Relaxed surfaces of LiLa2Rh4As3 (P-4m2)

Miller indices refer to the conventional cell with roughly a = 4.2 Å, c = 10.5 Å. A slab's termination, or an adsorbate's site, needn't be the most stable one. Unless it was free, the lattice is the bulk crystal's, which may come from another functional.

A (112) slab (15 As, 10 La, 5 Li and 20 Rh atoms), relaxed in r2SCAN:
50
Lattice="5.8837 0 0 0 11.9862 0 0 0 27.0804" pbc="T T F"
As 4.407 6.555 7.778
Li 3.078 10.859 7.769
As 0.146 10.389 8.032
Rh 5.176 0.644 8.333
La 1.456 2.245 8.337
La 1.502 7.647 8.298
Rh 3.003 4.769 8.722
Rh 5.767 4.816 8.777
Rh 4.282 8.747 8.751
As 4.42 2.817 9.162
Rh 1.386 11.319 9.98
As 1.462 5.194 10.542
Li 5.848 9.309 10.623
As 2.838 9.286 10.709
La 4.28 0.139 10.866
La 4.37 6.33 11.048
Rh 2.911 3.18 11.119
Rh 5.869 3.208 11.149
As 1.413 1.227 11.542
Rh 1.402 7.421 11.543
Rh 4.35 9.53 12.738
As 4.354 3.673 13.08
La 1.401 10.549 13.336
Rh 2.893 1.661 13.54
Rh 5.839 1.661 13.54
Li 2.87 7.654 13.54
As 5.815 7.654 13.54
La 1.401 4.759 13.744
As 4.354 11.635 14.001
Rh 4.35 5.778 14.342
As 1.413 2.094 15.538
Rh 1.402 7.887 15.537
Rh 5.869 0.113 15.932
Rh 2.911 0.142 15.961
La 4.37 8.978 16.032
La 4.28 3.183 16.214
As 2.838 6.022 16.372
Li 5.848 5.999 16.457
As 1.462 10.114 16.539
Rh 1.386 3.989 17.1
As 4.42 0.504 17.918
Rh 4.282 6.56 18.329
Rh 5.767 10.492 18.303
Rh 3.003 10.539 18.358
La 1.456 1.077 18.743
Rh 5.176 2.677 18.747
La 1.502 7.66 18.782
As 0.146 4.919 19.048
Li 3.078 4.449 19.311
As 4.407 8.753 19.302

A (001) slab (6 As, 4 La, 2 Li and 8 Rh atoms), relaxed in r2SCAN with the first 10 atoms held:
20
Lattice="4.1604 0 0 0 4.1604 0 0 0 35.1227" pbc="T T F"
Rh 0 0 13.041
Rh 2.08 2.08 13.041
As 0 2.08 14.442
La 2.08 0 15.731
Rh 0 2.08 16.86
Li 0 0 18.263
As 2.08 2.08 18.263
Rh 2.08 0 19.666
La 0 2.08 20.794
As 2.08 0 22.084
Li 0 0 7.432
As 2.08 2.08 7.977
Rh 2.08 0 9.2
La 0 2.08 10.34
As 2.08 0 11.629
Rh 0 0 23.495
Rh 2.08 2.08 23.546
As 0 2.08 24.845
La 2.08 0 26.317
Rh 0 2.08 27.161

A (111) slab (24 As, 16 La, 8 Li and 32 Rh atoms), relaxed in r2SCAN with the first 28 atoms held:
80
Lattice="5.8837 0 0 0 21.6984 0 0 0 26.9666" pbc="T T F"
Rh 4.413 7.505 11.687
Rh 1.471 18.354 11.687
Rh 0 3.43 12.067
Rh 2.942 3.43 12.067
Rh 0 14.279 12.067
Rh 2.942 14.279 12.067
Rh 1.471 10.205 12.448
Rh 4.413 21.054 12.448
La 1.471 0.443 12.754
La 4.413 11.292 12.754
As 4.413 1.683 13.104
As 1.471 12.533 13.104
Li 0 8.456 13.483
As 2.942 8.456 13.483
As 0 19.305 13.483
Li 2.942 19.305 13.483
As 1.471 4.379 13.863
As 4.413 15.229 13.863
La 4.413 5.62 14.213
La 1.471 16.469 14.213
Rh 1.471 6.707 14.519
Rh 4.413 17.556 14.519
Rh 0 2.633 14.899
Rh 2.942 2.633 14.899
Rh 0 13.482 14.899
Rh 2.942 13.482 14.899
Rh 4.413 9.407 15.28
Rh 1.471 20.257 15.28
Li 2.853 21.121 7.247
As 0.027 20.945 7.882
As 1.641 5.851 8.099
As 4.393 16.975 8.231
La 4.623 7.062 8.565
La 1.475 18.165 8.554
Rh 4.272 19.33 8.727
Rh 1.185 8.126 8.783
Rh 2.928 4.334 9.435
Rh 0.156 4.389 9.39
Rh 2.979 15.321 9.363
Rh 5.748 15.339 9.417
Rh 1.593 0.179 9.503
Rh 4.736 11.193 9.685
La 4.414 1.34 9.827
La 1.362 12.324 9.929
As 1.488 2.474 10.246
As 4.346 13.496 10.208
Li 2.937 9.33 10.469
As 0.018 9.26 10.633
As 2.952 20.155 10.627
Li 5.865 20.175 10.572
As 1.461 16.043 11.033
As 4.47 5.156 11.051
La 1.523 6.437 11.337
La 4.401 17.309 11.388
La 1.459 10.453 15.579
La 4.465 21.325 15.63
As 1.529 0.907 15.916
As 4.403 11.719 15.934
As 0.01 7.607 16.34
As 2.959 18.502 16.333
Li 2.923 7.586 16.394
Li 5.878 18.431 16.498
As 4.43 3.589 16.72
As 1.404 14.265 16.758
La 4.304 15.438 17.037
La 1.472 4.723 17.139
Rh 1.794 16.568 17.282
Rh 5.87 1.729 17.531
Rh 4.535 5.884 17.463
Rh 2.806 12.423 17.55
Rh 3.098 1.674 17.577
Rh 0.037 12.44 17.604
Rh 1.331 8.431 18.239
Rh 4.127 19.635 18.184
La 4.417 9.597 18.413
La 1.681 20.699 18.401
As 1.451 10.786 18.736
As 4.583 0.212 18.868
As 2.969 6.816 19.085
Li 5.795 6.64 19.719

A (113) slab (15 As, 10 La, 5 Li and 20 Rh atoms), relaxed in r2SCAN with the first 19 atoms held:
50
Lattice="5.8837 0 0 2.9419 13.6727 0 0 0 26.4813" pbc="T T F"
As 1.471 0.31 11.482
Rh 2.942 11.964 11.701
Rh 5.884 11.964 11.701
As 4.413 9.945 11.921
La 4.413 1.295 12.314
Rh 1.471 6.199 12.607
As 2.942 4.178 12.825
Li 5.884 4.178 12.825
Rh 1.471 2.157 13.043
La 4.413 7.061 13.335
As 7.355 12.084 13.729
Rh 2.942 10.065 13.948
Rh 5.884 10.065 13.948
As 7.355 8.046 14.168
La 4.413 13.068 14.561
Rh 4.413 4.3 14.854
Li 2.942 2.279 15.072
As 5.884 2.279 15.072
Rh 4.413 0.258 15.289
Li 6.065 8.485 7.768
La 4.886 5.289 7.941
As 3.251 7.779 7.9
Rh 7.228 6.361 8.732
Rh 2.393 9.929 8.666
La 4.391 11.71 8.794
As 4.467 2.32 8.987
Rh 3.065 0.345 9.659
Rh 5.767 0.354 9.714
As 7.362 11.947 9.712
La 1.584 3.328 10.055
Rh 4.382 8.301 10.108
Li 3.048 6.193 10.52
Rh 4.44 4.139 10.742
As 5.786 6.226 10.667
La 7.279 8.992 11.059
La 1.47 5.134 15.569
As 4.371 10.159 15.96
Rh 2.937 8.198 16.14
Rh 5.854 8.185 16.114
As 4.423 6.15 16.372
La 7.313 11.101 16.791
Rh 1.437 2.369 17.153
Rh 4.699 12.141 17.206
As 3.085 0.507 17.44
Li 5.895 0.302 17.729
La 4.462 3.248 17.768
As 7.336 8.115 18.076
Rh 2.858 6.163 18.156
Rh 5.935 6.175 18.211
As 1.479 4.27 18.623
